Computed properties of K3RbPd2H4 (Amm2)

K3RbPd2H4 was modelled from Rb2PdH2 (I4/mmm; itself a constructed crystal) by replacing 75% of the Rb by K in an ordered pattern.

Structure relaxed by r2SCAN in our DFT code. Also run on that structure: the hybrid HSE06 (Quantum ESPRESSO). Relaxed separately: PBEsol (our DFT code).

Computing times, on virtual CPUs of a shared AMD EPYC server
Method | k-points | One run
r2SCAN (our DFT code) | 4×4×4 | 62 s on 1 CPU
PBEsol (our DFT code) | 4×4×4 | 28 s on 1 CPU
HSE06 (Quantum ESPRESSO) | 3×2×3 | not given
DD-RSH-CAM (our DFT code) | 3×2×3 | 87 s on 1 CPU
One run is the wall time to compute the 10-atom cell from scratch, at fixed geometry with those k-points, plus any analysis of its bands, orbitals and charges, which differs between methods. One run of DD-RSH-CAM (our DFT code) leaves out the run for its permittivity.

The HSE06 k-mesh misses a band edge, which was reached by a step of 0.33 eV along the r2SCAN bands.

data_K3RbPd2H4
_symmetry_space_group_name_H-M 'Amm2'
_symmetry_Int_Tables_number 38
_cell_length_a 5.875
_cell_length_b 5.88
_cell_length_c 12.424
_cell_angle_alpha 90
_cell_angle_beta 90
_cell_angle_gamma 90
loop_
_atom_site_label
_atom_site_fract_x
_atom_site_fract_y
_atom_site_fract_z
H1 0.5 0 0.6393
H2 0 0 0.1321
H3 0 0 0.8593
H4 0.5 0 0.3675
K1 0.5 0 0.8666
K2 0 0 0.3653
K3 0 0 0.6329
Rb1 0.5 0 0.139
Pd1 0 0 0.9954
Pd2 0.5 0 0.5025

Band gap (eV): r2SCAN gives 1.12, HSE06 gives 1.50, PBEsol gives 0.80
Formation energy (eV/atom): r2SCAN gives −0.305, PBEsol gives −0.234
Volume per atom (Å³): r2SCAN gives 21.46, PBEsol gives 20.84
Mean static permittivity: r2SCAN gives 9.0

In r2SCAN the gap is indirect; the valence edge is mainly Pd d and Pd s; the conduction edge is mainly K s. The hybrid DD-RSH-CAM in our DFT code disagrees on the band gap, giving 2.03 eV.

At 0 K, r2SCAN finds no imaginary vibration at the zone centre. Its r2SCAN energy of mixing from Rb2PdH2 and K2PdH2 in the I4/mmm structure is +4 meV/atom.